Relaxed structures: I4/mmm Pr2O2Te(103) on F-43m GaAs(110)

2 cells of Pr2O2Te(103) on 3 of GaAs(110), with [010] along [1-10]; the film is strained by −2.1% and −4.9% in the plane and +3.5% along its normal. The learned potential PET-MAD placed the film on the substrate, for up to three pairs of terminations. DFT then relaxed up to 6 Å on each side of the interface, with the rest of the substrate held and the rest of the film rigid, and the same atoms of each slab alone.

The interface (36 As, 36 Ga, 28 O, 28 Pr and 14 Te atoms), relaxed in r2SCAN+rVV10:
142
Lattice="3.9949 0 0 0 16.9491 0 0 0 60.48" pbc="T T F"
As 3.987 1.229 7.933
As 3.987 6.878 7.933
As 3.987 12.528 7.933
Ga 1.99 2.421 8.602
Ga 1.99 8.071 8.602
Ga 1.99 13.72 8.602
Ga 3.994 0.015 10.086
Ga 3.994 5.665 10.086
Ga 3.994 11.314 10.086
As 1.995 4.246 10.186
As 1.995 9.896 10.186
As 1.995 15.546 10.186
As 3.994 1.387 12.152
Ga 1.997 2.811 12.184
As 3.994 7.037 12.152
Ga 1.997 8.46 12.184
As 3.994 12.687 12.152
Ga 1.997 14.11 12.184
Ga 0 0 14.166
As 1.998 4.237 14.166
Ga 0 5.65 14.166
As 1.998 9.887 14.166
Ga 0 11.299 14.166
As 1.998 15.537 14.166
As 0 1.412 16.163
Ga 1.998 2.825 16.163
As 0 7.062 16.163
Ga 1.998 8.475 16.163
As 0 12.712 16.163
Ga 1.998 14.124 16.163
Ga 0 0 18.16
As 1.998 4.237 18.16
Ga 0 5.65 18.16
As 1.998 9.887 18.16
Ga 0 11.299 18.16
As 1.998 15.537 18.16
As 0 1.412 20.158
Ga 1.998 2.825 20.158
As 0 7.062 20.158
Ga 1.998 8.475 20.158
As 0 12.712 20.158
Ga 1.998 14.124 20.158
Ga 0 0 22.155
As 1.998 4.237 22.155
Ga 0 5.65 22.155
As 1.998 9.887 22.155
Ga 0 11.299 22.155
As 1.998 15.537 22.155
As 0 1.412 24.153
Ga 1.998 2.825 24.153
As 0 7.062 24.153
Ga 1.998 8.475 24.153
As 0 12.712 24.153
Ga 1.998 14.124 24.153
Ga 0.053 5.618 26.117
As 2.022 9.901 26.123
Ga 0.011 0.029 26.196
As 2.034 4.189 26.181
Ga 0.021 11.312 26.171
As 2.021 15.564 26.152
As 0.171 7.117 28.06
Ga 2.21 8.541 28.136
Ga 2.045 14.135 28.132
Ga 1.931 2.8 28.23
As 0.087 12.742 28.157
As 3.922 1.368 28.305
Ga 3.946 5.299 29.58
Ga 0.494 11.188 30.031
As 2.484 9.824 30.144
Ga 3.77 16.673 30.184
As 1.938 4.153 30.341
As 1.797 15.259 30.262
O 3.62 0.174 32.071
O 1.27 8.151 32.441
Te 1.143 11.924 32.833
Pr 3.497 14.657 32.974
Pr 1.598 0.895 33.108
Pr 3.271 9.088 33.05
Pr 1.392 6.024 33.224
Te 3.541 3.409 33.497
O 1.503 15.627 33.796
O 3.372 6.948 33.98
O 3.465 14.147 35.287
O 1.43 5.715 35.544
Pr 1.474 15.066 36.138
Te 3.457 0.747 36.21
Te 1.476 9.321 36.171
Pr 3.477 11.957 36.214
Pr 1.461 3.489 36.257
Pr 3.429 6.606 36.301
O 1.472 12.888 36.991
O 3.455 4.408 37.084
O 1.466 3.031 38.554
O 3.464 11.505 38.554
Pr 1.465 0.801 39.311
Pr 3.464 3.958 39.348
Te 1.466 6.616 39.327
Pr 3.462 9.275 39.311
Pr 1.467 12.433 39.348
Te 3.464 15.091 39.327
O 3.462 1.725 40.11
O 1.465 10.2 40.11
O 1.466 0.37 41.624
O 3.464 8.845 41.624
Pr 3.464 1.298 42.419
Te 1.466 3.956 42.397
Pr 3.462 6.615 42.382
Pr 1.467 9.773 42.419
Te 3.464 12.43 42.397
Pr 1.465 15.089 42.382
O 1.465 7.539 43.18
O 3.462 16.014 43.18
O 3.464 6.184 44.694
O 1.466 14.659 44.694
Te 1.466 1.295 45.468
Pr 3.462 3.954 45.452
Pr 1.467 7.112 45.489
Te 3.464 9.77 45.468
Pr 1.465 12.429 45.452
Pr 3.464 15.587 45.489
O 1.465 4.879 46.251
O 3.462 13.353 46.251
O 3.463 3.538 47.779
O 1.465 12.012 47.779
Pr 3.459 1.323 48.491
Pr 1.462 9.798 48.491
Pr 1.463 4.466 48.612
Te 3.461 7.13 48.594
Pr 3.461 12.941 48.612
Te 1.464 15.604 48.594
O 1.463 2.22 49.329
O 3.461 10.695 49.329
O 3.46 0.91 50.856
O 1.463 9.385 50.856
Pr 1.461 1.853 51.626
Pr 3.459 10.328 51.626
Te 3.458 4.493 51.659
Pr 1.458 7.22 51.697
Te 1.461 12.968 51.659
Pr 3.455 15.695 51.697
O 3.46 8.125 52.436
O 1.462 16.599 52.436

The strained slab of I4/mmm Pr2O2Te(103) alone (28 O, 28 Pr and 14 Te atoms), relaxed in r2SCAN+rVV10:
70
Lattice="3.9949 0 0 0 16.9491 0 0 0 33.6" pbc="T T F"
O 1.581 8.349 6.74
O 3.578 16.824 6.741
Pr 1.581 0.774 7.508
Pr 3.578 9.248 7.507
Te 3.578 3.513 7.587
Pr 1.581 6.168 7.619
Te 1.581 11.987 7.587
Pr 3.578 14.643 7.619
O 3.578 7.101 8.368
O 1.581 15.575 8.369
O 1.581 5.779 9.894
O 3.578 14.253 9.894
Te 3.578 0.86 10.609
Pr 1.581 3.54 10.617
Te 1.581 9.334 10.609
Pr 3.578 12.014 10.617
Pr 3.578 6.664 10.704
Pr 1.581 15.139 10.704
O 3.578 4.456 11.446
O 1.581 12.931 11.446
O 1.581 3.093 12.955
O 3.578 11.567 12.955
Pr 1.579 0.863 13.713
Pr 3.579 4.021 13.75
Te 1.581 6.678 13.728
Pr 3.577 9.338 13.713
Pr 1.581 12.495 13.75
Te 3.578 15.153 13.728
O 3.577 1.787 14.511
O 1.579 10.262 14.511
O 1.581 0.432 16.025
O 3.578 8.907 16.025
Pr 3.579 1.36 16.82
Te 1.581 4.018 16.799
Pr 3.577 6.677 16.783
Pr 1.581 9.835 16.82
Te 3.578 12.492 16.799
Pr 1.579 15.152 16.783
O 1.579 7.601 17.581
O 3.577 16.076 17.581
O 3.578 6.246 19.095
O 1.581 14.721 19.095
Te 1.581 1.357 19.869
Pr 3.577 4.017 19.853
Pr 1.581 7.174 19.89
Te 3.578 9.832 19.869
Pr 1.579 12.491 19.853
Pr 3.579 15.649 19.89
O 1.579 4.941 20.652
O 3.577 13.416 20.652
O 3.577 3.6 22.18
O 1.579 12.074 22.18
Pr 3.574 1.385 22.892
Pr 1.576 9.86 22.892
Pr 1.578 4.528 23.013
Te 3.576 7.192 22.995
Pr 3.575 13.003 23.013
Te 1.578 15.666 22.995
O 1.578 2.283 23.73
O 3.575 10.757 23.73
O 3.575 0.972 25.257
O 1.577 9.447 25.257
Pr 1.575 1.916 26.027
Pr 3.573 10.39 26.027
Te 3.573 4.555 26.06
Pr 1.572 7.283 26.099
Te 1.575 13.03 26.06
Pr 3.57 15.757 26.099
O 3.574 8.187 26.837
O 1.577 16.661 26.837
